Relaxed structures: Fm-3m Cs2PbCl6(110) on Fd-3m Bi2Sn2O7(110)

1 cell of Cs2PbCl6(110) on 1 of Bi2Sn2O7(110), with [1-10] along [1-10]; the film is strained by +2.2% and +2.2% in the plane and −1.0% along its normal. The learned potential PET-MAD placed the film on the substrate, for up to three pairs of terminations. DFT then relaxed up to 6 Å on each side of the interface, with the rest of the substrate held and the rest of the film rigid, and the same atoms of each slab alone.

The interface (20 Bi, 30 Cl, 10 Cs, 70 O, 5 Pb and 20 Sn atoms), relaxed in r2SCAN+rVV10:
155
Lattice="7.5026 0 0 0 10.6103 0 0 0 51.2" pbc="T T F"
O 1.162 7.92 6.768
O 5.667 8.4 6.838
Bi 3.982 9.717 7.155
Sn 7.355 9.354 7.321
O 1.327 0.117 7.518
O 5.915 0.245 7.582
Bi 1.624 6.994 8.593
O 3.705 0.93 8.713
O 3.426 8.52 8.827
O 4.085 4.672 9.044
Sn 1.729 1.243 9.122
O 7.471 2.264 9.142
Sn 5.66 1.369 9.233
O 7.377 5.555 9.188
O 0.13 8.498 9.154
Bi 5.396 6.329 9.268
O 2.171 2.694 10.519
O 5.955 10.568 10.628
O 1.603 10.588 10.692
O 5.252 2.572 10.766
Sn 3.759 3.959 10.927
Bi 0.252 4.082 10.858
Sn 7.491 9.263 11.039
Bi 3.635 9.12 11.059
O 5.225 5.378 11.307
O 5.96 7.955 11.348
O 2.199 5.226 11.373
O 1.601 8.015 11.38
O 3.751 0 12.867
Bi 1.876 1.326 12.867
Bi 5.627 1.326 12.867
O 0 2.653 12.867
O 3.751 3.116 12.867
O 0 5.769 12.867
Sn 1.876 6.631 12.867
Sn 5.627 6.631 12.867
O 3.751 7.494 12.867
O 0 10.147 12.867
O 2.203 5.305 14.415
O 5.299 5.305 14.415
O 1.548 7.958 14.415
O 5.955 7.958 14.415
Bi 0 3.979 14.742
Sn 3.751 3.979 14.742
Sn 0 9.284 14.742
Bi 3.751 9.284 14.742
O 1.548 0 15.07
O 5.955 0 15.07
O 2.203 2.653 15.07
O 5.299 2.653 15.07
O 3.751 0.463 16.618
Sn 1.876 1.326 16.618
Sn 5.627 1.326 16.618
O 0 2.189 16.618
O 3.751 4.842 16.618
O 0 5.305 16.618
Bi 1.876 6.631 16.618
Bi 5.627 6.631 16.618
O 3.751 7.958 16.618
O 0 8.421 16.618
O 1.548 0 18.166
O 5.955 0 18.166
O 2.203 2.653 18.166
O 5.299 2.653 18.166
Bi 0 3.979 18.494
Sn 3.751 3.979 18.494
Sn 0 9.284 18.494
Bi 3.751 9.284 18.494
O 2.203 5.305 18.821
O 5.299 5.305 18.821
O 1.548 7.958 18.821
O 5.955 7.958 18.821
Bi 5.798 1.137 20.325
O 0.019 5.759 20.296
O 7.373 10.17 20.348
Bi 2.036 1.585 20.416
O 0.034 2.573 20.356
Sn 1.849 6.602 20.356
Sn 5.664 6.605 20.358
O 3.754 7.429 20.395
O 3.774 10.509 20.411
O 3.586 3.271 20.453
O 1.564 8.129 21.678
O 5.338 5.19 21.82
O 5.998 7.955 21.837
O 2.241 5.516 22.107
Bi 3.528 9.095 22.122
Sn 7.486 9.304 22.195
Sn 3.738 4.072 22.394
Bi 7.193 3.918 22.537
O 6.003 0.063 22.59
O 1.613 10.572 22.572
O 2.28 2.667 22.676
O 5.269 2.776 22.917
O 0.034 8.341 23.968
Sn 1.85 1.286 24.084
O 0.008 2.119 24.105
Sn 5.674 1.221 24.213
O 3.776 5.043 24.205
O 7.267 5.318 24.19
Bi 5.712 6.792 24.154
Bi 2.032 6.263 24.252
O 3.289 8.139 24.332
O 3.744 0.706 24.515
O 1.458 10.561 25.573
O 6.106 0.011 25.76
Sn 7.401 9.115 25.794
O 6.007 7.709 26.122
Bi 3.217 9.348 26.091
Cl 1.83 3.282 26.2
Cl 5.57 3.283 26.271
O 1.443 8.22 26.68
Cl 3.627 6.021 27.759
Pb 3.686 3.513 27.978
Cs 7.419 6.065 28.133
Cl 3.645 0.976 28.308
Cs 7.421 1.151 28.329
Cl 1.896 3.642 29.818
Cl 5.431 3.645 29.852
Cl 1.72 8.911 29.947
Cl 5.633 8.896 29.877
Cs 3.65 6.269 31.662
Cl 7.395 6.336 31.733
Pb 7.405 8.886 31.718
Cl 7.389 0.835 31.789
Cs 3.648 0.918 31.789
Cl 1.712 8.883 33.504
Cl 5.591 8.89 33.505
Cl 1.839 3.584 33.557
Cl 5.463 3.577 33.557
Cs 7.405 0.947 35.347
Cl 3.643 1.038 35.348
Pb 3.651 3.581 35.347
Cl 3.66 6.124 35.345
Cs 7.401 6.215 35.346
Cl 1.839 3.585 37.136
Cl 5.464 3.578 37.136
Cl 1.712 8.882 37.189
Cl 5.59 8.889 37.189
Cl 7.412 0.818 38.977
Cs 3.65 0.909 38.977
Cs 3.654 6.252 38.979
Cl 7.394 6.343 38.98
Pb 7.403 8.886 38.978
Cl 1.867 3.581 40.793
Cl 5.425 3.572 40.798
Cl 1.675 8.879 40.809
Cl 5.62 8.891 40.803
Cs 7.405 1.106 42.522
Cs 7.395 6.048 42.517
Cl 3.631 1.031 42.579
Cl 3.649 6.122 42.578
Pb 3.643 3.577 42.65
Cl 1.778 3.582 44.336
Cl 5.506 3.57 44.337

The strained slab of Fm-3m Cs2PbCl6(110) alone (30 Cl, 10 Cs and 5 Pb atoms), relaxed in r2SCAN+rVV10:
45
Lattice="7.5026 0 0 0 10.6103 0 0 0 32" pbc="T T F"
Cl 1.762 3.571 7.013
Cl 5.51 3.565 7.012
Pb 3.636 3.569 8.693
Cl 3.631 1.02 8.79
Cl 3.64 6.119 8.787
Cs 7.393 1.111 8.853
Cs 7.389 6.027 8.853
Cl 1.676 8.873 10.548
Cl 1.859 3.573 10.568
Cl 5.417 3.568 10.566
Cl 5.605 8.881 10.55
Cl 7.398 0.818 12.387
Cs 3.643 0.914 12.371
Cs 3.645 6.233 12.367
Cl 7.388 6.328 12.388
Pb 7.394 8.878 12.369
Cl 1.831 3.577 14.208
Cl 5.455 3.569 14.208
Cl 1.704 8.876 14.155
Cl 5.583 8.883 14.156
Cs 7.397 0.94 15.999
Cl 3.635 1.031 15.999
Pb 3.644 3.574 15.998
Cl 3.652 6.116 15.996
Cs 7.393 6.207 15.997
Cl 1.831 3.578 17.788
Cl 5.456 3.571 17.787
Cl 1.704 8.874 17.84
Cl 5.582 8.882 17.84
Cl 7.404 0.811 19.628
Cs 3.642 0.902 19.629
Cs 3.646 6.245 19.63
Cl 7.386 6.336 19.631
Pb 7.395 8.879 19.63
Cl 1.859 3.574 21.445
Cl 5.417 3.565 21.45
Cl 1.667 8.871 21.46
Cl 5.612 8.884 21.455
Cl 3.623 1.024 23.23
Cs 7.396 1.099 23.173
Cs 7.387 6.041 23.169
Cl 3.641 6.115 23.23
Pb 3.635 3.57 23.302
Cl 1.77 3.575 24.987
Cl 5.498 3.563 24.988
